Relaxed structures: Fm-3m Al(111) on P63mc InN(0001)B

7 cells of Al(111) on 4 of InN(0001)B, with [12-3] along [11-20]; the film is strained by −4.9% and −4.9% in the plane and +3.7% along its normal. The learned potential PET-MAD placed the film on the substrate, for up to three pairs of terminations. DFT then relaxed up to 6 Å on each side of the interface, with the rest of the substrate held and the rest of the film rigid, and the same atoms of each slab alone.

The interface (Al42In32N32), relaxed in r2SCAN+rVV10:
106
Lattice="7.0808 0 0 3.5404 6.1322 0 0 0 50.4" pbc="T T F"
N 1.773 3.069 6.745
In 3.386 2.135 7.897
In 7.241 2.138 7.896
In 8.854 4.931 7.895
N 5.313 1.023 8.372
In 5.312 5.112 8.532
N 1.772 1.009 8.846
N 3.554 4.098 8.846
N 7.07 4.101 8.844
In 5.312 1.023 10.697
In 1.77 1.05 10.996
In 3.516 4.074 10.995
In 7.105 4.076 10.993
N 3.585 2.019 11.583
N 7.036 2.022 11.584
N 5.311 5.111 11.606
N 8.85 5.161 11.584
In 3.54 2.044 13.761
In 7.081 2.044 13.761
In 5.311 5.11 13.761
In 8.851 5.11 13.761
N 1.77 1.022 14.455
N 5.311 1.022 14.455
N 3.54 4.088 14.455
N 7.081 4.088 14.455
In 1.77 1.022 16.622
In 5.311 1.022 16.622
In 3.54 4.088 16.622
In 7.081 4.088 16.622
N 3.54 2.044 17.316
N 7.081 2.044 17.316
N 5.311 5.11 17.316
N 8.851 5.11 17.316
In 3.54 2.044 19.484
In 7.081 2.044 19.484
In 5.311 5.11 19.484
In 8.851 5.11 19.484
N 1.77 1.022 20.178
N 5.311 1.022 20.178
N 3.54 4.088 20.178
N 7.081 4.088 20.178
In 1.77 1.022 22.345
In 5.311 1.022 22.345
In 3.54 4.088 22.345
In 7.081 4.088 22.345
N 3.54 2.044 23.04
N 7.081 2.044 23.04
N 5.311 5.11 23.04
N 8.851 5.11 23.04
In 3.559 2.04 25.217
In 7.091 2.05 25.202
In 5.296 5.087 25.184
In 8.887 5.123 25.181
N 7.097 4.103 25.815
N 1.775 1.001 25.866
N 5.335 1.023 25.915
N 3.541 4.074 25.97
In 1.786 0.926 27.999
In 7.229 4.343 27.957
In 5.382 1 28.087
In 3.438 4.153 28.17
N 7.163 2.208 28.614
N 3.566 2.021 28.733
Al 4.887 5.34 30.319
Al 7.325 2.557 30.424
Al 3.226 1.505 30.499
N 6.157 4.027 30.925
Al 6.159 0.394 31.684
Al 2.554 3.79 31.714
Al 7.276 5.29 31.757
Al 5.066 2.91 31.965
Al 8.769 5.008 34.099
Al 7.274 0.63 34.194
Al 4.726 1.477 34.206
Al 2.189 2.373 34.156
Al 4.197 4.147 34.21
Al 6.236 5.886 34.209
Al 6.754 3.249 34.253
Al 4.221 0.032 36.584
Al 1.692 0.908 36.584
Al 6.244 1.784 36.584
Al 3.715 2.66 36.584
Al 8.267 3.536 36.584
Al 5.738 4.412 36.584
Al 3.209 5.288 36.584
Al 5.738 0.324 38.966
Al 3.209 1.2 38.966
Al 7.761 2.076 38.966
Al 5.232 2.952 38.966
Al 2.703 3.828 38.966
Al 7.255 4.704 38.966
Al 4.726 5.58 38.966
Al 7.256 0.621 41.344
Al 4.728 1.497 41.344
Al 2.199 2.373 41.344
Al 6.751 3.249 41.344
Al 4.222 4.125 41.344
Al 8.774 5.002 41.344
Al 6.245 5.878 41.344
Al 4.222 0.033 43.723
Al 1.693 0.909 43.723
Al 6.245 1.785 43.723
Al 3.716 2.661 43.723
Al 8.268 3.537 43.723
Al 5.739 4.413 43.723
Al 3.21 5.29 43.723

The strained slab of Fm-3m Al(111) alone (Al42), relaxed in r2SCAN+rVV10:
42
Lattice="7.0808 0 0 3.5404 6.1322 0 0 0 25.6" pbc="T T F"
Al 0.356 0.279 6.802
Al 2.885 1.155 6.802
Al 5.414 2.031 6.802
Al 7.943 2.907 6.802
Al 3.391 3.783 6.802
Al 5.92 4.659 6.802
Al 8.449 5.535 6.802
Al 1.884 0.005 9.223
Al 4.412 0.881 9.223
Al 6.941 1.757 9.223
Al 2.389 2.633 9.223
Al 4.918 3.509 9.223
Al 7.447 4.385 9.223
Al 9.976 5.261 9.223
Al 5.937 0.579 11.613
Al 1.385 1.456 11.613
Al 3.914 2.332 11.613
Al 6.443 3.208 11.613
Al 8.971 4.083 11.613
Al 4.42 4.96 11.613
Al 6.948 5.836 11.613
Al 0.373 0.287 13.995
Al 2.902 1.163 13.995
Al 5.431 2.039 13.995
Al 7.96 2.916 13.995
Al 3.408 3.792 13.995
Al 5.937 4.668 13.995
Al 8.466 5.544 13.995
Al 4.42 0.866 16.373
Al 6.949 1.742 16.373
Al 2.397 2.618 16.373
Al 4.926 3.494 16.373
Al 7.455 4.37 16.373
Al 9.984 5.246 16.373
Al 5.432 6.122 16.373
Al 5.938 0.578 18.753
Al 1.386 1.454 18.753
Al 3.915 2.33 18.753
Al 6.444 3.206 18.753
Al 8.973 4.082 18.753
Al 4.421 4.958 18.753
Al 6.95 5.834 18.753

The interface (Al42In32N32), relaxed in r2SCAN+rVV10:
106
Lattice="7.0808 0 0 3.5404 6.1322 0 0 0 50.4" pbc="T T F"
In 1.82 0.994 7.308
In 5.258 0.995 7.311
In 7.084 4.152 7.31
N 7.08 2.046 7.629
N 3.538 2.089 7.627
N 5.274 5.089 7.624
N 8.891 5.092 7.624
In 3.54 2.089 9.783
In 5.272 5.088 9.782
In 8.889 5.09 9.781
In 7.081 2.046 9.91
N 1.778 1.018 10.486
N 5.302 1.019 10.486
N 3.539 4.089 10.531
N 7.082 4.099 10.486
In 1.77 1.022 12.665
In 5.311 1.022 12.665
In 3.54 4.088 12.665
In 7.081 4.088 12.665
N 3.54 2.044 13.359
N 7.081 2.044 13.359
N 5.311 5.11 13.359
N 8.851 5.11 13.359
In 3.54 2.044 15.526
In 7.081 2.044 15.526
In 5.311 5.11 15.526
In 8.851 5.11 15.526
N 1.77 1.022 16.22
N 5.311 1.022 16.22
N 3.54 4.088 16.22
N 7.081 4.088 16.22
In 1.77 1.022 18.388
In 5.311 1.022 18.388
In 3.54 4.088 18.388
In 7.081 4.088 18.388
N 3.54 2.044 19.082
N 7.081 2.044 19.082
N 5.311 5.11 19.082
N 8.851 5.11 19.082
In 3.54 2.044 21.249
In 7.081 2.044 21.249
In 5.311 5.11 21.249
In 8.851 5.11 21.249
N 1.77 1.022 21.943
N 5.311 1.022 21.943
N 3.54 4.088 21.943
N 7.081 4.088 21.943
In 1.766 1.026 24.098
In 5.32 1.054 24.093
In 3.54 4.088 24.091
In 7.062 4.067 24.098
N 8.834 5.125 24.716
N 3.536 2.046 24.813
N 5.305 5.114 24.806
N 7.094 2.037 24.88
In 8.823 5.15 26.828
In 3.534 2.073 26.962
In 5.28 5.107 26.953
In 7.12 2.024 27.062
N 3.478 4.127 27.585
N 7.078 4.1 27.63
N 5.305 1.038 27.688
N 1.82 0.994 27.813
Al 7.25 4.478 29.438
Al 5.059 0.725 29.513
Al 2.194 0.765 29.644
In 3.043 4.327 29.712
Al 7.073 0.466 31.284
Al 8.219 2.81 31.279
Al 5.44 4.552 31.276
Al 3.935 2.252 31.354
Al 7.472 4.355 33.542
Al 5.448 6.1 33.544
Al 4.453 0.811 33.64
Al 9.995 5.214 33.618
Al 6.974 1.738 33.654
Al 2.432 2.59 33.663
Al 4.939 3.443 33.675
Al 5.97 0.548 36.025
Al 1.418 1.424 36.025
Al 3.947 2.3 36.025
Al 6.476 3.176 36.025
Al 9.005 4.052 36.025
Al 4.453 4.928 36.025
Al 6.982 5.804 36.025
Al 0.407 0.256 38.407
Al 2.936 1.132 38.407
Al 5.464 2.008 38.407
Al 7.993 2.884 38.407
Al 3.441 3.76 38.407
Al 5.97 4.636 38.407
Al 8.499 5.512 38.407
Al 4.454 0.835 40.785
Al 6.983 1.71 40.785
Al 2.431 2.587 40.785
Al 4.96 3.463 40.785
Al 7.489 4.339 40.785
Al 10.017 5.215 40.785
Al 5.465 6.091 40.785
Al 5.971 0.546 43.165
Al 1.419 1.423 43.165
Al 3.948 2.299 43.165
Al 6.477 3.175 43.165
Al 9.006 4.051 43.165
Al 4.454 4.927 43.165
Al 6.983 5.803 43.165
